Relaxed structures: SnO on InSe

In the stack, the two sheets are strained by up to about 3% to share a cell.

The stack (In30O30Se30Sn30), relaxed in r2SCAN+rVV10:
120
Lattice="11.9603 0 0 -5.9802 17.6009 0 0 0 25.5147" pbc="T T F"
Se 1.995 1.181 7.002
Se 5.98 1.182 7.004
Se 9.966 1.182 7.001
Se -0.001 4.703 7.001
Se 3.988 4.701 7.004
Se 7.972 4.703 7.003
Se -1.994 8.223 7.004
Se 1.993 8.222 7.003
Se 5.98 8.222 7.005
Se -3.987 11.743 7.006
Se 0.001 11.743 7.005
Se 3.987 11.743 7.005
Se -1.993 15.262 7.004
Se 1.994 15.262 7.003
Se 5.98 15.263 7.004
In 1.992 3.512 8.271
In 5.981 3.512 8.274
In 9.966 3.512 8.273
In -0.001 7.031 8.273
In 3.986 7.031 8.274
In 7.973 7.03 8.275
In -1.994 10.552 8.274
In 1.994 10.551 8.273
In 5.98 10.551 8.274
In -3.986 14.075 8.275
In 0 14.073 8.275
In 3.987 14.073 8.275
In -1.993 17.593 8.272
In 1.994 17.591 8.273
In 5.98 17.595 8.271
In 1.992 3.511 11.057
In 5.981 3.511 11.063
In 9.963 3.51 11.063
In -0.002 7.033 11.062
In 3.987 7.033 11.067
In 7.972 7.033 11.069
In -1.993 10.552 11.069
In 1.994 10.551 11.067
In 5.981 10.551 11.07
In -3.987 14.074 11.065
In 0.004 14.073 11.063
In 3.988 14.073 11.066
In -1.991 17.591 11.055
In 1.994 17.592 11.062
In 5.977 17.592 11.061
Se 1.994 1.186 12.32
Se 5.982 1.175 12.327
Se 9.967 1.185 12.338
Se -0.008 4.705 12.33
Se 3.981 4.694 12.329
Se 7.97 4.701 12.341
Se -1.997 8.224 12.343
Se 1.988 8.218 12.338
Se 5.979 8.22 12.347
Se -3.985 11.748 12.344
Se 0.004 11.744 12.338
Se 3.99 11.74 12.345
Se -1.987 15.268 12.328
Se 2.001 15.26 12.336
Se 5.984 15.269 12.34
Sn 9.281 3.104 16.143
Sn 8.082 6.626 16.142
Sn -0.286 7.796 16.144
Sn 3.305 8.974 16.146
Sn 6.887 10.142 16.142
Sn -1.487 11.315 16.145
Sn 2.104 12.491 16.143
Sn 5.691 13.659 16.145
Sn 0.902 16.015 16.147
Sn 4.496 17.181 16.144
Sn 2.106 0.753 16.157
Sn 5.69 1.936 16.153
Sn 0.916 4.273 16.151
Sn 4.5 5.457 16.152
Sn -2.686 14.833 16.153
O 0.308 0.169 17.319
O 6.289 0.173 17.348
O 3.898 1.344 17.323
O 9.878 1.342 17.342
O 7.489 2.518 17.318
O -0.885 3.689 17.315
O 2.705 4.864 17.321
O 8.682 4.864 17.342
O 0.31 6.035 17.346
O 6.293 6.039 17.319
O -2.081 7.211 17.315
O 1.507 8.384 17.315
O 7.485 8.384 17.345
O -0.886 9.556 17.345
O 5.096 9.558 17.319
O -3.279 10.73 17.316
O 2.702 10.732 17.345
O 0.309 11.904 17.314
O 6.291 11.902 17.346
O -2.082 13.075 17.349
O 3.898 13.076 17.316
O -4.478 14.249 17.322
O 1.505 14.253 17.343
O -0.888 15.424 17.319
O 5.094 15.423 17.345
O 2.701 16.597 17.314
O 1.507 2.514 17.354
O 5.093 3.694 17.353
O 3.897 7.213 17.351
O -3.278 16.595 17.355
Sn 8.087 0.756 18.516
Sn -0.29 1.929 18.519
Sn 3.301 3.104 18.522
Sn 6.89 4.279 18.519
Sn -1.486 5.45 18.516
Sn 2.102 6.624 18.519
Sn 5.693 7.798 18.52
Sn -2.681 8.97 18.517
Sn 0.908 10.143 18.516
Sn 4.498 11.317 18.517
Sn -3.877 12.488 18.519
Sn -0.288 13.663 18.517
Sn 3.301 14.837 18.515
Sn -5.074 16.01 18.52
Sn -1.484 17.183 18.521
